Relaxed crystal structures

Ti4VAl2CN2 (R3m), relaxed in r2SCAN:
{"group": "R3m", "cell": {"a": 2.969, "c": 47.842}, "sites": [["Ti", "3a", 0, 0, 0], ["Ti", "3a", 0, 0, 0.7171], ["Ti", "3a", 0, 0, 0.8106], ["Ti", "3a", 0, 0, 0.1928], ["V", "3a", 0, 0, 0.2845], ["Al", "3a", 0, 0, 0.097], ["Al", "3a", 0, 0, 0.9065], ["N", "3a", 0, 0, 0.3602], ["N", "3a", 0, 0, 0.5016], ["C", "3a", 0, 0, 0.6397]]}
